Relaxed point defects in LaRhAs (I41md)

Each is one defect in a periodic cell, named by the atoms that it adds and removes. Nearby atoms may have rearranged, and its site needn't be the most stable one. Unless it was free, the lattice is the bulk crystal's, which may come from another functional.

One Rh vacancy (As18La18Rh17), relaxed in r2SCAN:
53
Lattice="6.298 6.298 7.4972 6.298 -6.298 7.4972 25.1921 0 14.9943" pbc="T T T"
La 4.184 -2.087 3.745
La 4.184 2.087 3.745
As 6.298 0 4.969
Rh 8.401 0 6.263
La 6.298 -2.11 7.482
La 10.48 -2.093 7.503
La 6.298 2.11 7.482
La 10.48 2.093 7.503
As 8.387 -4.199 8.702
As 8.353 0 8.715
As 12.596 0 8.742
As 8.387 4.199 8.702
Rh 12.596 -2.131 9.969
Rh 12.596 2.131 9.969
La 10.49 0 11.231
La 14.702 0 11.231
La 18.894 0 11.253
As 12.596 -2.097 12.443
As 12.596 2.097 12.443
As 16.806 -2.109 12.46
As 16.806 2.109 12.46
Rh 14.698 -2.111 13.723
Rh 18.894 -2.146 13.744
Rh 14.698 2.111 13.723
Rh 18.894 2.146 13.744
La 12.596 0 14.974
La 16.768 0 14.992
La 21.02 0 14.992
As 18.894 -2.08 16.2
As 23.103 -2.099 16.199
As 18.894 2.08 16.2
As 23.103 2.099 16.199
Rh 23.101 -4.199 17.488
Rh 18.894 0 17.495
Rh 23.109 0 17.49
Rh 27.275 0 17.49
Rh 23.101 4.199 17.488
La 21.008 -2.087 18.74
La 25.192 -2.082 18.721
La 21.008 2.087 18.74
La 25.192 2.082 18.721
As 27.28 -4.189 19.957
As 23.101 0 19.98
As 27.283 0 19.98
As 27.28 4.189 19.957
Rh 29.388 -4.187 21.22
Rh 29.388 4.187 21.22
Rh 29.387 0 21.257
La 27.308 -2.093 22.497
La 27.308 2.093 22.497
As 29.435 0 23.709
Rh 33.582 -2.099 24.985
Rh 33.582 2.099 24.985
